Relaxed structures: Al0.75Ga0.25As0.9375P0.0625/AlAs on GaAs(001)

Each layer is strained to the substrate's lattice, and an alloy is one quasirandom cell.

A superlattice of the two layers (Al43As47Ga5P), relaxed in r2SCAN:
96
Lattice="7.9917 0 0 0 7.9917 0 0 0 33.9717" pbc="T T T"
Al 0 0.001 0.694
Al 3.996 0 0.699
Al 0 3.994 0.688
Ga 3.996 3.996 0.693
As 1.996 0.002 2.114
As 5.996 0.002 2.114
As 1.993 3.994 2.111
As 5.999 3.994 2.111
Al 1.995 2.001 3.532
Al 5.996 2.001 3.532
Al 1.998 5.991 3.526
Al 5.994 5.991 3.525
As 3.996 1.995 4.939
As 3.997 5.997 4.937
As 7.991 5.996 4.94
As 0 1.996 4.957
Al 3.996 0.001 6.357
Ga 0 4.004 6.369
Ga 3.996 3.995 6.353
Al 0.001 7.983 6.373
As 2.007 4.006 7.781
As 5.985 4.009 7.78
As 2.007 7.981 7.779
As 5.985 7.979 7.778
Al 2 1.998 9.172
Ga 5.991 2 9.175
Al 2.042 5.994 9.213
Al 5.949 5.995 9.218
As 0.003 1.998 10.588
As 3.993 1.997 10.589
As 0.001 5.993 10.582
P 3.995 5.994 10.587
Ga 3.997 4.039 11.963
Al 7.99 4 11.994
Al 3.998 7.947 11.962
Al 7.99 7.988 11.997
As 2.003 4.004 13.398
As 5.988 4.005 13.4
As 2.008 7.985 13.394
As 5.984 7.983 13.396
Al 2.011 1.997 14.805
Al 5.981 1.997 14.805
Al 2 5.995 14.821
Al 5.991 5.995 14.822
As 0 1.999 16.213
As 3.996 1.998 16.237
As 0 5.993 16.235
As 3.995 5.994 16.24
Al 0 0.005 17.644
Al 0 3.991 17.645
Al 3.996 0.001 17.654
Al 3.996 3.995 17.654
As 1.995 0.002 19.067
As 5.996 0.002 19.067
As 1.996 3.994 19.067
As 5.996 3.994 19.067
Al 1.997 1.998 20.487
Al 5.995 1.998 20.487
Al 1.996 5.994 20.484
Al 5.996 5.994 20.483
As 0 1.998 21.905
As 3.996 1.998 21.903
As 0 5.994 21.904
As 3.996 5.994 21.9
Al 0 0 23.322
Al 3.996 -0.001 23.32
Al 0 3.996 23.322
Al 3.996 3.997 23.32
As 1.998 0 24.739
As 5.993 0 24.739
As 1.998 3.996 24.739
As 5.993 3.996 24.739
Al 1.998 1.998 26.157
Al 5.994 1.998 26.157
Al 1.998 5.994 26.157
Al 5.994 5.994 26.157
As 0 1.998 27.575
As 3.996 1.998 27.576
As 0 5.994 27.576
As 3.996 5.994 27.575
Al 0 0 28.994
Al 3.996 -0.001 28.993
Al 0 3.996 28.993
Al 3.996 3.996 28.993
As 1.999 0 30.412
As 5.993 0 30.412
As 1.998 3.995 30.411
As 5.994 3.995 30.411
Al 1.998 1.999 31.83
Al 5.993 1.999 31.83
Al 1.996 5.992 31.829
Al 5.996 5.992 31.829
As 0 1.997 33.245
As 3.996 1.993 33.246
As 0 5.995 33.247
As 3.996 5.998 33.245
